Relaxed point defects in ZrB2 (P6/mmm)

Each is one defect in a periodic cell, named by the atoms that it adds and removes. Nearby atoms may have rearranged, and its site needn't be the most stable one. Unless it was free, the lattice is the bulk crystal's, which may come from another functional.

Ti in place of one Zr atom (B54TiZr26), relaxed in r2SCAN:
81
Lattice="4.7513 8.2295 0 4.7513 -8.2295 0 0 0 -10.6524" pbc="T T T"
B 4.751 -6.421 -8.904
B 4.751 -4.576 -8.884
B 3.166 -3.658 -8.884
B 6.336 -3.658 -8.884
B 3.164 -1.827 -8.884
B 6.339 -1.827 -8.884
B 1.566 -0.904 -8.904
B 4.751 -0.913 -8.884
B 7.937 -0.904 -8.904
B 1.566 0.904 -8.904
B 4.751 0.913 -8.884
B 7.937 0.904 -8.904
B 3.164 1.827 -8.884
B 6.339 1.827 -8.884
B 3.166 3.658 -8.884
B 6.336 3.658 -8.884
B 4.751 4.576 -8.884
B 4.751 6.421 -8.904
Zr 3.169 -5.489 -7.109
Zr 1.582 -2.741 -7.109
Zr 4.751 -2.743 -7.106
Zr 0 0 -7.106
Zr 3.164 0 -7.109
Zr 6.338 0 -7.109
Zr 1.582 2.741 -7.109
Zr 4.751 2.743 -7.106
Zr 3.169 5.489 -7.109
B 4.751 -6.401 -5.326
B 4.751 -4.573 -5.326
B 3.167 -3.658 -5.326
B 6.336 -3.658 -5.326
B 3.167 -1.829 -5.326
B 6.336 -1.829 -5.326
B 1.584 -0.914 -5.326
B 4.751 -0.914 -5.326
B 7.919 -0.914 -5.326
B 1.584 0.914 -5.326
B 4.751 0.914 -5.326
B 7.919 0.914 -5.326
B 3.167 1.829 -5.326
B 6.336 1.829 -5.326
B 3.167 3.658 -5.326
B 6.336 3.658 -5.326
B 4.751 4.573 -5.326
B 4.751 6.401 -5.326
Zr 3.169 -5.489 -3.544
Zr 1.582 -2.741 -3.544
Zr 4.751 -2.743 -3.546
Zr 0 0 -3.547
Zr 3.164 0 -3.544
Zr 6.338 0 -3.544
Zr 1.582 2.741 -3.544
Zr 4.751 2.743 -3.546
Zr 3.169 5.489 -3.544
B 4.751 -4.576 -1.768
B 3.166 -3.658 -1.769
B 6.336 -3.658 -1.769
B 3.164 -1.827 -1.768
B 6.339 -1.827 -1.768
B 4.751 -0.913 -1.769
B 4.751 0.913 -1.769
B 3.164 1.827 -1.768
B 6.339 1.827 -1.768
B 3.166 3.658 -1.769
B 6.336 3.658 -1.769
B 4.751 4.576 -1.768
B 4.751 -6.421 -1.749
B 1.566 -0.904 -1.749
B 7.937 -0.904 -1.749
B 1.566 0.904 -1.749
B 7.937 0.904 -1.749
B 4.751 6.421 -1.749
Zr 3.173 -5.497 0
Zr 1.578 -2.733 0
Zr 4.751 -2.743 0
Ti 0 0 0
Zr 3.156 0 0
Zr 6.347 0 0
Zr 1.578 2.733 0
Zr 4.751 2.743 0
Zr 3.173 5.497 0

One Zr vacancy (B54Zr26), relaxed in r2SCAN:
80
Lattice="4.7513 8.2295 0 4.7513 -8.2295 0 0 0 -10.6524" pbc="T T T"
B 4.751 -6.425 -8.888
B 4.751 -4.581 -8.872
B 3.165 -3.659 -8.881
B 6.337 -3.659 -8.881
B 3.16 -1.824 -8.872
B 6.343 -1.824 -8.872
B 1.563 -0.902 -8.888
B 4.751 -0.912 -8.881
B 7.94 -0.902 -8.888
B 1.563 0.902 -8.888
B 4.751 0.912 -8.881
B 7.94 0.902 -8.888
B 3.16 1.824 -8.872
B 6.343 1.824 -8.872
B 3.165 3.659 -8.881
B 6.337 3.659 -8.881
B 4.751 4.581 -8.872
B 4.751 6.425 -8.888
Zr 3.169 -5.489 -7.103
Zr 1.582 -2.741 -7.103
Zr 4.751 -2.743 -7.103
Zr 0 0 -7.089
Zr 3.165 0 -7.103
Zr 6.338 0 -7.103
Zr 1.582 2.741 -7.103
Zr 4.751 2.743 -7.103
Zr 3.169 5.489 -7.103
B 4.751 -6.401 -5.326
B 4.751 -4.573 -5.326
B 3.168 -3.658 -5.326
B 6.335 -3.658 -5.326
B 3.166 -1.828 -5.326
B 6.336 -1.828 -5.326
B 1.584 -0.914 -5.326
B 4.751 -0.915 -5.326
B 7.919 -0.914 -5.326
B 1.584 0.914 -5.326
B 4.751 0.915 -5.326
B 7.919 0.914 -5.326
B 3.166 1.828 -5.326
B 6.336 1.828 -5.326
B 3.168 3.658 -5.326
B 6.335 3.658 -5.326
B 4.751 4.573 -5.326
B 4.751 6.401 -5.326
Zr 0 0 -3.563
Zr 3.169 -5.489 -3.55
Zr 1.582 -2.741 -3.55
Zr 4.751 -2.743 -3.55
Zr 3.165 0 -3.55
Zr 6.338 0 -3.55
Zr 1.582 2.741 -3.55
Zr 4.751 2.743 -3.55
Zr 3.169 5.489 -3.55
B 4.751 -6.425 -1.765
B 4.751 -4.581 -1.781
B 3.165 -3.659 -1.772
B 6.337 -3.659 -1.772
B 3.16 -1.824 -1.781
B 6.343 -1.824 -1.781
B 1.563 -0.902 -1.765
B 4.751 -0.912 -1.772
B 7.94 -0.902 -1.765
B 1.563 0.902 -1.765
B 4.751 0.912 -1.772
B 7.94 0.902 -1.765
B 3.16 1.824 -1.781
B 6.343 1.824 -1.781
B 3.165 3.659 -1.772
B 6.337 3.659 -1.772
B 4.751 4.581 -1.781
B 4.751 6.425 -1.765
Zr 3.189 -5.524 0
Zr 1.562 -2.706 0
Zr 4.751 -2.743 0
Zr 3.125 0 0
Zr 6.378 0 0
Zr 1.562 2.706 0
Zr 4.751 2.743 0
Zr 3.189 5.524 0

One B vacancy (B53Zr27), relaxed in r2SCAN:
80
Lattice="4.7513 8.2295 0 4.7513 -8.2295 0 0 0 -10.6524" pbc="T T T"
Zr 4.755 -8.22 -10.619
Zr 3.177 -5.488 -10.618
Zr 6.332 -5.488 -10.619
Zr 1.589 -2.74 -10.643
Zr 4.754 -2.74 -10.641
Zr 7.919 -2.74 -10.643
Zr 3.172 0.001 -10.641
Zr 6.337 0.001 -10.641
Zr 4.754 2.742 -10.643
B 4.754 -4.475 -8.876
B 3.181 -3.642 -8.876
B 6.328 -3.642 -8.876
B 3.166 -1.83 -8.876
B 6.343 -1.83 -8.876
B 1.603 -0.91 -8.876
B 4.755 -0.913 -8.876
B 7.905 -0.91 -8.876
B 1.669 0.868 -8.876
B 4.755 0.922 -8.876
B 7.84 0.869 -8.876
B 3.177 1.815 -8.876
B 6.332 1.815 -8.876
B 3.168 3.658 -8.876
B 6.341 3.658 -8.876
B 4.754 4.574 -8.876
B 4.754 6.405 -8.876
Zr 4.755 -8.22 -7.133
Zr 3.177 -5.488 -7.133
Zr 6.332 -5.488 -7.133
Zr 1.589 -2.74 -7.109
Zr 4.755 -2.74 -7.111
Zr 7.919 -2.74 -7.108
Zr 3.173 0.001 -7.111
Zr 6.337 0.001 -7.111
Zr 4.754 2.742 -7.108
B 4.754 -6.399 -5.363
B 4.754 -4.569 -5.333
B 3.174 -3.658 -5.333
B 6.335 -3.658 -5.333
B 3.168 -1.828 -5.323
B 6.341 -1.828 -5.323
B 1.587 -0.909 -5.333
B 4.755 -0.913 -5.328
B 7.922 -0.909 -5.333
B 1.588 0.915 -5.332
B 4.755 0.919 -5.323
B 7.921 0.915 -5.333
B 3.167 1.829 -5.333
B 6.342 1.829 -5.333
B 3.164 3.655 -5.335
B 6.345 3.655 -5.335
B 4.754 4.574 -5.326
B 4.755 6.41 -5.335
Zr 4.754 -8.222 -3.55
Zr 3.175 -5.487 -3.55
Zr 6.333 -5.487 -3.55
Zr 4.754 -2.741 -3.55
Zr 3.171 0.002 -3.55
Zr 6.338 0.002 -3.55
Zr 4.754 2.751 -3.55
Zr 3.176 5.485 -3.55
Zr 6.333 5.485 -3.55
B 4.754 -4.569 -1.767
B 3.174 -3.658 -1.766
B 6.335 -3.658 -1.766
B 3.168 -1.828 -1.777
B 6.34 -1.828 -1.776
B 1.586 -0.909 -1.766
B 4.754 -0.913 -1.771
B 7.922 -0.909 -1.766
B 1.588 0.915 -1.767
B 4.754 0.919 -1.777
B 7.921 0.915 -1.767
B 3.167 1.829 -1.766
B 6.342 1.829 -1.766
B 3.164 3.655 -1.765
B 6.345 3.655 -1.765
B 4.754 4.574 -1.773
B 4.754 6.41 -1.765
B 4.754 -6.399 -1.737
